Relaxed structures from a DFT study of Ge on Si's site at the intrinsic stacking fault on (111) in Si (Fd-3m)

They can include metastable forms, forms that only their symmetry keeps from distorting, and reference structures, such as a clean host or a free molecule. Many lattices were held, and may come from another functional. Learned potentials proposed many of the starting structures, and made any amorphous part.

A periodic cell with the fault and a point defect at one site (1 Ge and 191 Si atoms), relaxed in r2SCAN:
192
Lattice="11.54 -6.6626 0 0 13.3252 0 0 0 25.1684" pbc="T T T"
Si 5.769 -3.331 2.332
Si 9.617 -3.332 2.333
Si 0 0 2.333
Si 3.847 0 2.333
Si 7.694 0 2.334
Si 1.924 3.331 2.333
Si 5.772 3.332 2.332
Si 9.617 3.331 2.332
Si 0 6.661 2.332
Si 3.847 6.662 2.334
Si 7.693 6.662 2.333
Si 1.924 9.993 2.333
Si 7.693 -4.441 3.116
Si 1.924 -1.111 3.118
Si 5.77 -1.11 3.118
Si 9.617 -1.111 3.118
Si 0.001 2.221 3.118
Si 3.849 2.221 3.116
Si 7.694 2.221 3.118
Si 1.924 5.551 3.118
Si 5.771 5.552 3.118
Si 9.617 5.552 3.118
Si 0.001 8.882 3.115
Si 3.847 8.883 3.118
Si 7.691 -4.441 5.47
Si 1.924 -1.111 5.473
Si 5.77 -1.111 5.474
Si 9.617 -1.111 5.474
Si 0 2.221 5.473
Si 3.85 2.222 5.47
Si 7.694 2.221 5.474
Si 1.924 5.551 5.474
Si 5.771 5.552 5.474
Si 9.617 5.552 5.473
Si 0.001 8.88 5.47
Si 3.847 8.883 5.474
Si 9.614 -5.551 6.253
Si 3.847 -2.221 6.259
Si 7.693 -2.221 6.258
Si 1.927 1.112 6.253
Si 5.771 1.111 6.258
Si 9.618 1.11 6.258
Si 0.001 4.441 6.259
Si 3.848 4.441 6.258
Si 7.694 4.441 6.259
Si 1.924 7.772 6.258
Si 5.77 7.773 6.258
Si 0 11.1 6.252
Si 9.612 -5.55 8.605
Si 3.847 -2.222 8.613
Si 7.693 -2.221 8.612
Si 1.928 1.113 8.605
Si 5.77 1.11 8.612
Si 9.617 1.11 8.612
Si 0 4.441 8.613
Si 3.847 4.441 8.612
Si 7.693 4.441 8.613
Si 1.923 7.772 8.612
Si 5.77 7.773 8.612
Si 0 11.098 8.604
Si 5.77 -3.332 9.402
Si 9.617 -3.331 9.401
Si 0.001 0 9.361
Si 3.847 0 9.402
Si 7.694 0 9.401
Si 1.924 3.331 9.401
Si 5.771 3.331 9.402
Si 9.617 3.331 9.401
Si 0 6.662 9.402
Si 3.847 6.662 9.401
Si 7.693 6.662 9.402
Si 1.924 9.993 9.401
Si 5.769 -3.331 11.774
Si 9.612 -3.325 11.774
Ge 0 -0.001 11.767
Si 3.856 0.001 11.774
Si 7.694 0 11.773
Si 1.929 3.338 11.774
Si 5.772 3.332 11.774
Si 9.614 3.323 11.774
Si 0.001 6.661 11.774
Si 3.847 6.662 11.773
Si 7.685 6.664 11.774
Si 1.927 9.986 11.774
Si 9.588 -5.536 12.576
Si 3.846 -2.22 12.567
Si 7.69 -2.217 12.566
Si 1.952 1.126 12.576
Si 5.776 1.112 12.567
Si 9.616 1.104 12.566
Si 0 4.44 12.567
Si 3.851 4.445 12.566
Si 7.695 4.442 12.567
Si 1.925 7.767 12.566
Si 5.765 7.774 12.566
Si 0 11.071 12.576
Si 9.612 -5.55 14.944
Si 3.847 -2.221 14.939
Si 7.693 -2.22 14.939
Si 1.928 1.113 14.944
Si 5.772 1.11 14.939
Si 9.617 1.109 14.939
Si 0 4.441 14.939
Si 3.848 4.442 14.939
Si 7.694 4.442 14.939
Si 1.924 7.772 14.939
Si 5.769 7.773 14.939
Si 0 11.099 14.944
Si 5.77 -3.331 15.728
Si 9.616 -3.329 15.73
Si 0 0 15.721
Si 3.85 0 15.73
Si 7.694 0 15.728
Si 1.925 3.333 15.73
Si 5.771 3.331 15.728
Si 9.616 3.329 15.73
Si 0.001 6.662 15.727
Si 3.847 6.663 15.728
Si 7.692 6.662 15.73
Si 1.925 9.992 15.73
Si 5.77 -3.332 18.082
Si 9.617 -3.33 18.083
Si 0 0 18.077
Si 3.848 -0.001 18.083
Si 7.694 -0.001 18.082
Si 1.924 3.332 18.083
Si 5.77 3.331 18.082
Si 9.616 3.33 18.083
Si 0.001 6.662 18.082
Si 3.847 6.662 18.082
Si 7.692 6.662 18.083
Si 1.925 9.993 18.083
Si 7.694 -4.442 18.866
Si 1.923 -1.11 18.864
Si 5.771 -1.111 18.867
Si 9.617 -1.11 18.867
Si 0.001 2.22 18.864
Si 3.847 2.221 18.866
Si 7.693 2.22 18.867
Si 1.924 5.553 18.867
Si 5.77 5.551 18.867
Si 9.617 5.552 18.864
Si 0.001 8.883 18.866
Si 3.848 8.883 18.867
Si 7.694 -4.442 21.222
Si 1.923 -1.111 21.22
Si 5.771 -1.111 21.222
Si 9.617 -1.111 21.222
Si 0 2.22 21.22
Si 3.847 2.22 21.222
Si 7.693 2.22 21.222
Si 1.924 5.552 21.222
Si 5.77 5.552 21.222
Si 9.618 5.552 21.22
Si 0 8.883 21.221
Si 3.847 8.883 21.222
Si 9.617 -5.553 22.006
Si 3.847 -2.221 22.006
Si 7.694 -2.221 22.007
Si 1.924 1.11 22.006
Si 5.77 1.11 22.007
Si 9.617 1.11 22.007
Si 0.001 4.441 22.005
Si 3.847 4.441 22.007
Si 7.694 4.442 22.005
Si 1.924 7.773 22.007
Si 5.771 7.773 22.007
Si 0.001 11.104 22.006
Si 9.617 -5.553 24.361
Si 3.847 -2.221 24.361
Si 7.694 -2.221 24.362
Si 1.924 1.11 24.361
Si 5.77 1.11 24.362
Si 9.617 1.11 24.362
Si 0 4.441 24.36
Si 3.847 4.441 24.362
Si 7.694 4.442 24.36
Si 1.924 7.773 24.362
Si 5.77 7.773 24.362
Si 0 11.104 24.361
Si 5.77 -3.331 25.146
Si 9.617 -3.332 25.146
Si 0.001 0 25.146
Si 3.847 0 25.146
Si 7.694 0 25.147
Si 1.924 3.331 25.146
Si 5.771 3.331 25.145
Si 9.617 3.331 25.146
Si 0.001 6.661 25.145
Si 3.847 6.662 25.147
Si 7.694 6.662 25.146
Si 1.924 9.994 25.146

A periodic cell with the fault and a point defect at one site (1 Ge and 191 Si atoms), relaxed in r2SCAN:
192
Lattice="11.54 -6.6626 0 0 13.3252 0 0 0 25.1684" pbc="T T T"
Si 5.769 -3.331 2.331
Si 9.617 -3.332 2.333
Si 0 0 2.333
Si 3.847 0 2.333
Si 7.693 0 2.333
Si 1.924 3.331 2.333
Si 5.772 3.332 2.331
Si 9.617 3.331 2.333
Si 0 6.661 2.331
Si 3.847 6.662 2.333
Si 7.694 6.662 2.332
Si 1.924 9.994 2.333
Si 7.692 -4.441 3.114
Si 1.924 -1.111 3.118
Si 5.77 -1.11 3.118
Si 9.617 -1.111 3.118
Si 0.001 2.221 3.118
Si 3.849 2.222 3.114
Si 7.694 2.221 3.118
Si 1.924 5.552 3.118
Si 5.771 5.552 3.118
Si 9.617 5.552 3.119
Si 0 8.881 3.114
Si 3.847 8.884 3.118
Si 7.69 -4.44 5.468
Si 1.925 -1.111 5.474
Si 5.77 -1.11 5.473
Si 9.617 -1.111 5.474
Si 0.001 2.221 5.474
Si 3.851 2.223 5.468
Si 7.694 2.221 5.473
Si 1.924 5.552 5.474
Si 5.771 5.553 5.473
Si 9.617 5.552 5.475
Si 0 8.879 5.468
Si 3.846 8.883 5.473
Si 9.613 -5.549 6.251
Si 3.848 -2.221 6.258
Si 7.693 -2.221 6.258
Si 1.929 1.113 6.252
Si 5.771 1.111 6.258
Si 9.617 1.11 6.258
Si 0 4.442 6.259
Si 3.848 4.442 6.258
Si 7.694 4.442 6.258
Si 1.924 7.772 6.258
Si 5.77 7.774 6.257
Si 0.001 11.098 6.251
Si 9.588 -5.536 8.6
Si 3.846 -2.221 8.612
Si 7.689 -2.217 8.612
Si 1.952 1.126 8.602
Si 5.775 1.113 8.612
Si 9.616 1.106 8.612
Si 0 4.44 8.613
Si 3.85 4.445 8.612
Si 7.695 4.442 8.612
Si 1.925 7.767 8.612
Si 5.766 7.774 8.612
Si 0.001 11.07 8.601
Si 5.769 -3.331 9.402
Si 9.612 -3.325 9.402
Ge 0 -0.001 9.403
Si 3.855 0.001 9.402
Si 7.693 0 9.402
Si 1.928 3.337 9.402
Si 5.772 3.333 9.402
Si 9.614 3.324 9.402
Si 0 6.661 9.402
Si 3.848 6.663 9.402
Si 7.686 6.663 9.403
Si 1.927 9.986 9.402
Si 5.771 -3.331 11.774
Si 9.617 -3.331 11.774
Si 0.001 0 11.81
Si 3.848 0 11.774
Si 7.694 0 11.774
Si 1.924 3.331 11.775
Si 5.771 3.332 11.774
Si 9.617 3.331 11.774
Si 0 6.663 11.774
Si 3.848 6.663 11.774
Si 7.694 6.663 11.775
Si 1.924 9.993 11.774
Si 9.614 -5.55 12.573
Si 3.847 -2.221 12.566
Si 7.694 -2.221 12.566
Si 1.928 1.112 12.574
Si 5.77 1.111 12.566
Si 9.616 1.11 12.567
Si 0 4.442 12.567
Si 3.847 4.442 12.566
Si 7.694 4.442 12.567
Si 1.924 7.772 12.567
Si 5.771 7.773 12.567
Si 0.001 11.099 12.573
Si 9.616 -5.551 14.944
Si 3.847 -2.221 14.938
Si 7.694 -2.22 14.939
Si 1.927 1.112 14.944
Si 5.771 1.111 14.938
Si 9.617 1.11 14.939
Si 0.001 4.441 14.939
Si 3.847 4.442 14.939
Si 7.695 4.442 14.939
Si 1.924 7.772 14.939
Si 5.77 7.773 14.939
Si 0.001 11.101 14.944
Si 5.771 -3.331 15.727
Si 9.617 -3.33 15.729
Si 0.001 0 15.727
Si 3.849 -0.001 15.729
Si 7.694 0.001 15.727
Si 1.924 3.333 15.73
Si 5.771 3.332 15.727
Si 9.617 3.33 15.73
Si 0.001 6.662 15.728
Si 3.848 6.663 15.727
Si 7.693 6.663 15.729
Si 1.926 9.992 15.729
Si 5.77 -3.331 18.081
Si 9.617 -3.33 18.082
Si 0 0 18.081
Si 3.848 -0.001 18.083
Si 7.694 0 18.081
Si 1.923 3.332 18.083
Si 5.77 3.331 18.081
Si 9.616 3.33 18.083
Si 0.001 6.662 18.082
Si 3.847 6.662 18.081
Si 7.693 6.662 18.082
Si 1.924 9.993 18.083
Si 7.694 -4.442 18.866
Si 1.924 -1.111 18.866
Si 5.771 -1.111 18.866
Si 9.617 -1.11 18.867
Si 0 2.221 18.866
Si 3.847 2.221 18.866
Si 7.693 2.221 18.866
Si 1.924 5.553 18.867
Si 5.77 5.552 18.866
Si 9.617 5.552 18.865
Si 0.001 8.883 18.866
Si 3.848 8.883 18.866
Si 7.693 -4.442 21.221
Si 1.923 -1.111 21.221
Si 5.77 -1.111 21.222
Si 9.617 -1.11 21.222
Si 0 2.22 21.221
Si 3.847 2.22 21.221
Si 7.693 2.22 21.222
Si 1.923 5.552 21.222
Si 5.769 5.552 21.221
Si 9.617 5.552 21.22
Si 0 8.883 21.222
Si 3.847 8.883 21.221
Si 9.616 -5.552 22.006
Si 3.847 -2.221 22.005
Si 7.694 -2.221 22.006
Si 1.923 1.11 22.006
Si 5.77 1.11 22.006
Si 9.617 1.111 22.006
Si 0 4.441 22.006
Si 3.847 4.441 22.006
Si 7.693 4.442 22.005
Si 1.924 7.773 22.007
Si 5.77 7.773 22.006
Si 0 11.104 22.006
Si 9.616 -5.552 24.361
Si 3.846 -2.221 24.36
Si 7.693 -2.221 24.361
Si 1.923 1.11 24.361
Si 5.77 1.11 24.362
Si 9.617 1.11 24.362
Si 0 4.441 24.361
Si 3.846 4.442 24.361
Si 7.694 4.441 24.36
Si 1.923 7.773 24.362
Si 5.77 7.773 24.361
Si 0 11.104 24.361
Si 5.769 -3.331 25.144
Si 9.617 -3.332 25.146
Si 0 0 25.146
Si 3.846 0 25.146
Si 7.693 0 25.146
Si 1.923 3.331 25.146
Si 5.771 3.332 25.145
Si 9.617 3.332 25.146
Si 0 6.662 25.145
Si 3.847 6.662 25.146
Si 7.693 6.662 25.145
Si 1.923 9.994 25.146

A periodic cell with the fault and a point defect at one site (1 Ge and 191 Si atoms), relaxed in r2SCAN:
192
Lattice="11.54 -6.6626 0 0 13.3252 0 0 0 25.1684" pbc="T T T"
Si 5.77 -3.331 2.333
Si 9.615 -3.33 2.33
Si 0 0 2.332
Si 3.847 0 2.332
Si 7.693 0 2.334
Si 1.923 3.332 2.331
Si 5.772 3.333 2.33
Si 9.617 3.332 2.333
Si 0 6.663 2.333
Si 3.847 6.662 2.334
Si 7.694 6.663 2.333
Si 1.924 9.991 2.329
Si 7.693 -4.441 3.118
Si 11.537 -4.44 3.113
Si 5.77 -1.111 3.118
Si 9.616 -1.11 3.118
Si 3.85 2.223 3.112
Si 7.694 2.222 3.118
Si 1.923 5.552 3.118
Si 5.771 5.552 3.118
Si 9.617 5.553 3.119
Si 0 8.883 3.118
Si 3.847 8.883 3.118
Si 1.923 12.211 3.112
Si 7.694 -4.442 5.474
Si 11.537 -4.439 5.467
Si 5.771 -1.111 5.474
Si 9.617 -1.11 5.474
Si 3.852 2.224 5.466
Si 7.693 2.221 5.474
Si 1.923 5.553 5.474
Si 5.77 5.552 5.474
Si 9.617 5.552 5.474
Si 0.001 8.884 5.474
Si 3.847 8.884 5.474
Si 1.924 12.21 5.466
Si 1.925 1.111 6.221
Si 9.617 -5.552 6.259
Si 3.849 -2.22 6.259
Si 7.694 -2.221 6.26
Si 5.771 1.11 6.259
Si 9.617 1.111 6.258
Si 0.001 4.443 6.259
Si 3.846 4.443 6.259
Si 7.694 4.442 6.26
Si 1.924 7.774 6.26
Si 5.77 7.773 6.258
Si 0.001 11.105 6.259
Si 7.694 -2.221 8.614
Si 11.537 -2.213 8.614
Ge 1.923 1.11 8.609
Si 5.78 1.11 8.614
Si 9.617 1.111 8.613
Si 3.851 4.45 8.613
Si 7.692 4.441 8.614
Si 11.536 4.435 8.613
Si 1.924 7.774 8.614
Si 5.771 7.773 8.612
Si 9.609 7.773 8.613
Si 3.852 11.097 8.614
Si 9.618 -3.332 9.403
Si 3.876 -0.016 9.412
Si 7.7 -0.001 9.403
Si 5.77 3.331 9.403
Si 9.614 3.328 9.403
Si 1.924 3.365 9.412
Si 11.511 6.646 9.413
Si -0.001 6.668 9.402
Si 3.849 6.668 9.403
Si 7.689 6.661 9.403
Si 1.924 9.995 9.403
Si 5.774 9.99 9.403
Si 5.772 -3.333 11.775
Si 9.618 -3.331 11.775
Si 3.852 -0.002 11.779
Si 7.695 0 11.775
Si 1.923 3.337 11.78
Si 5.77 3.332 11.775
Si 9.617 3.332 11.775
Si 0 6.664 11.775
Si 3.847 6.664 11.775
Si 7.693 6.663 11.775
Si 11.537 6.661 11.78
Si 1.924 9.995 11.775
Si 9.615 -5.552 12.569
Si 3.848 -2.223 12.569
Si 7.694 -2.221 12.567
Si 11.539 -2.218 12.569
Si 1.925 1.111 12.561
Si 5.773 1.111 12.569
Si 9.616 1.111 12.568
Si 3.848 4.444 12.569
Si 7.693 4.442 12.567
Si 1.923 7.774 12.567
Si 5.77 7.772 12.568
Si 0 11.103 12.569
Si 9.616 -5.551 14.94
Si 3.847 -2.221 14.94
Si 7.693 -2.22 14.939
Si 1.924 1.111 14.935
Si 5.772 1.112 14.94
Si 9.617 1.111 14.939
Si 0 4.443 14.94
Si 3.848 4.443 14.94
Si 7.694 4.442 14.94
Si 1.924 7.773 14.939
Si 5.77 7.773 14.939
Si 0.001 11.104 14.941
Si 5.771 -3.331 15.728
Si 9.617 -3.33 15.728
Si 0.002 0.001 15.726
Si 3.847 0.001 15.726
Si 7.694 0 15.728
Si 1.924 3.332 15.726
Si 5.771 3.332 15.729
Si 9.617 3.332 15.729
Si 0 6.664 15.728
Si 3.847 6.663 15.728
Si 7.694 6.663 15.728
Si 1.924 9.994 15.729
Si 5.77 -3.331 18.082
Si 9.616 -3.331 18.082
Si 0 0 18.08
Si 3.846 0.001 18.08
Si 7.694 0 18.082
Si 1.924 3.331 18.08
Si 5.77 3.332 18.082
Si 9.617 3.331 18.082
Si 0 6.663 18.082
Si 3.847 6.663 18.082
Si 7.693 6.663 18.082
Si 1.923 9.994 18.082
Si 7.693 -4.441 18.866
Si 1.924 -1.11 18.865
Si 5.77 -1.11 18.865
Si 9.617 -1.11 18.866
Si 0 2.221 18.865
Si 3.847 2.221 18.865
Si 7.694 2.221 18.867
Si 1.924 5.552 18.865
Si 5.77 5.553 18.866
Si 9.617 5.553 18.865
Si 0 8.884 18.866
Si 3.847 8.884 18.866
Si 7.693 -4.442 21.221
Si 1.923 -1.111 21.22
Si 5.769 -1.11 21.22
Si 9.616 -1.11 21.221
Si -0.001 2.221 21.22
Si 3.846 2.221 21.221
Si 7.693 2.221 21.222
Si 1.923 5.552 21.22
Si 5.77 5.552 21.221
Si 9.616 5.552 21.22
Si 0 8.883 21.221
Si 3.846 8.883 21.221
Si 9.616 -5.552 22.005
Si 3.846 -2.221 22.005
Si 7.693 -2.22 22.005
Si 1.923 1.11 22.005
Si 5.77 1.11 22.006
Si 9.617 1.11 22.007
Si 0 4.442 22.005
Si 3.846 4.442 22.006
Si 7.694 4.442 22.005
Si 1.923 7.772 22.005
Si 5.77 7.773 22.006
Si 0 11.104 22.005
Si 9.616 -5.552 24.36
Si 3.846 -2.221 24.36
Si 7.692 -2.22 24.36
Si 1.923 1.11 24.361
Si 5.77 1.11 24.361
Si 9.616 1.11 24.362
Si -0.001 4.442 24.36
Si 3.846 4.442 24.361
Si 7.694 4.442 24.36
Si 1.923 7.772 24.36
Si 5.77 7.773 24.361
Si 0 11.104 24.36
Si 5.77 -3.331 25.146
Si 9.615 -3.331 25.144
Si -0.001 0 25.145
Si 3.846 0 25.145
Si 7.693 0 25.146
Si 1.923 3.331 25.145
Si 5.771 3.332 25.144
Si 9.617 3.331 25.146
Si 0 6.662 25.146
Si 3.847 6.662 25.146
Si 7.693 6.663 25.146
Si 1.923 9.993 25.143

A periodic cell with the fault and a point defect at one site (1 Ge and 191 Si atoms), relaxed in r2SCAN:
192
Lattice="11.54 -6.6626 0 0 13.3252 0 0 0 25.1684" pbc="T T T"
Si 5.77 -3.331 2.332
Si 9.614 -3.329 2.328
Si 0 0 2.333
Si 3.847 0 2.333
Si 7.693 0 2.332
Si 1.924 3.332 2.333
Si 5.775 3.334 2.327
Si 9.617 3.331 2.333
Si 0 6.662 2.333
Si 3.848 6.663 2.333
Si 7.694 6.664 2.333
Si 1.923 9.989 2.327
Si 7.693 -4.441 3.118
Si 11.536 -4.438 3.11
Si 5.77 -1.11 3.118
Si 9.616 -1.11 3.118
Si 3.853 2.225 3.11
Si 7.694 2.221 3.117
Si 1.924 5.553 3.118
Si 5.771 5.553 3.117
Si 9.617 5.552 3.118
Si 0 8.882 3.118
Si 3.847 8.884 3.118
Si 1.924 12.209 3.111
Si 7.689 -4.44 5.474
Si 11.512 -4.425 5.461
Si 5.769 -1.109 5.473
Si 9.613 -1.107 5.474
Si 3.875 2.237 5.461
Si 7.698 2.223 5.473
Si 1.924 5.552 5.474
Si 5.774 5.556 5.473
Si 9.617 5.553 5.474
Si -0.001 8.879 5.474
Si 3.848 8.88 5.473
Si 1.924 12.183 5.461
Si 7.692 -2.22 6.26
Si 11.536 -2.214 6.259
Ge 1.924 1.111 6.259
Si 5.778 1.112 6.259
Si 9.617 1.111 6.259
Si 3.852 4.448 6.259
Si 7.695 4.442 6.26
Si 11.537 4.436 6.259
Si 1.924 7.772 6.26
Si 5.77 7.774 6.259
Si 9.61 7.774 6.259
Si 3.851 11.098 6.259
Si 9.616 -5.551 8.614
Si 3.845 -2.221 8.614
Si 7.692 -2.22 8.614
Si 1.923 1.111 8.648
Si 5.769 1.112 8.614
Si 9.616 1.11 8.614
Si -0.001 4.441 8.614
Si 3.848 4.442 8.614
Si 7.694 4.443 8.614
Si 1.923 7.772 8.614
Si 5.77 7.774 8.613
Si 0 11.104 8.614
Si 5.769 -3.33 9.403
Si 9.616 -3.33 9.403
Si 3.85 -0.002 9.41
Si 7.692 0.001 9.402
Si 1.924 3.336 9.41
Si 5.772 3.333 9.403
Si 9.617 3.331 9.402
Si 0 6.662 9.402
Si 3.847 6.663 9.402
Si 7.693 6.664 9.403
Si 11.536 6.661 9.409
Si 1.923 9.993 9.403
Si 5.77 -3.33 11.775
Si 9.616 -3.331 11.775
Si 3.849 -0.001 11.78
Si 7.693 0.001 11.774
Si 1.923 3.335 11.78
Si 5.77 3.333 11.775
Si 9.616 3.331 11.775
Si 0 6.663 11.775
Si 3.847 6.664 11.774
Si 7.693 6.664 11.775
Si 11.537 6.661 11.78
Si 1.923 9.994 11.775
Si 9.615 -5.551 12.569
Si 3.846 -2.222 12.568
Si 7.693 -2.22 12.567
Si 11.538 -2.22 12.569
Si 1.923 1.111 12.567
Si 5.771 1.112 12.568
Si 9.616 1.11 12.566
Si 3.848 4.444 12.569
Si 7.693 4.443 12.567
Si 1.923 7.773 12.567
Si 5.77 7.774 12.566
Si -0.001 11.103 12.569
Si 9.616 -5.551 14.94
Si 3.846 -2.221 14.94
Si 7.693 -2.22 14.939
Si 1.923 1.111 14.939
Si 5.77 1.112 14.94
Si 9.616 1.111 14.938
Si -0.001 4.443 14.94
Si 3.847 4.443 14.94
Si 7.693 4.443 14.939
Si 1.923 7.773 14.939
Si 5.77 7.774 14.938
Si 0 11.104 14.94
Si 5.77 -3.331 15.727
Si 9.616 -3.33 15.728
Si 0 0 15.727
Si 3.846 0.001 15.727
Si 7.693 0.001 15.727
Si 1.923 3.332 15.727
Si 5.77 3.333 15.728
Si 9.616 3.332 15.728
Si 0 6.664 15.728
Si 3.847 6.664 15.728
Si 7.693 6.663 15.728
Si 1.923 9.994 15.728
Si 5.77 -3.331 18.081
Si 9.616 -3.331 18.082
Si 0 0.001 18.081
Si 3.846 0.001 18.08
Si 7.694 0.001 18.081
Si 1.923 3.332 18.081
Si 5.77 3.332 18.081
Si 9.617 3.332 18.081
Si 0 6.664 18.081
Si 3.846 6.663 18.081
Si 7.693 6.663 18.081
Si 1.923 9.994 18.082
Si 7.693 -4.441 18.866
Si 1.923 -1.11 18.865
Si 5.77 -1.11 18.864
Si 9.617 -1.11 18.866
Si 0 2.221 18.866
Si 3.846 2.221 18.865
Si 7.693 2.221 18.865
Si 1.923 5.553 18.865
Si 5.77 5.553 18.865
Si 9.617 5.553 18.865
Si 0 8.884 18.866
Si 3.847 8.884 18.865
Si 7.694 -4.442 21.221
Si 1.924 -1.11 21.22
Si 5.77 -1.11 21.219
Si 9.617 -1.11 21.221
Si 0 2.221 21.221
Si 3.847 2.221 21.22
Si 7.694 2.221 21.221
Si 1.924 5.552 21.22
Si 5.77 5.552 21.221
Si 9.617 5.553 21.22
Si 0 8.884 21.221
Si 3.847 8.884 21.221
Si 9.617 -5.552 22.006
Si 3.848 -2.22 22.005
Si 7.693 -2.22 22.004
Si 1.924 1.111 22.006
Si 5.77 1.111 22.005
Si 9.617 1.111 22.006
Si 0.001 4.442 22.006
Si 3.847 4.442 22.005
Si 7.694 4.442 22.004
Si 1.924 7.773 22.004
Si 5.77 7.773 22.006
Si 0.001 11.105 22.005
Si 9.617 -5.552 24.361
Si 3.847 -2.221 24.36
Si 7.693 -2.22 24.359
Si 1.924 1.111 24.361
Si 5.771 1.11 24.36
Si 9.617 1.11 24.361
Si 0.001 4.442 24.361
Si 3.848 4.442 24.36
Si 7.696 4.443 24.359
Si 1.924 7.772 24.359
Si 5.77 7.773 24.361
Si 0 11.105 24.361
Si 5.77 -3.331 25.145
Si 9.616 -3.33 25.142
Si 0.001 0.001 25.146
Si 3.848 0 25.146
Si 7.694 0 25.145
Si 1.925 3.332 25.146
Si 5.773 3.332 25.141
Si 9.618 3.331 25.146
Si 0.001 6.663 25.146
Si 3.847 6.663 25.146
Si 7.694 6.663 25.146
Si 1.924 9.992 25.142
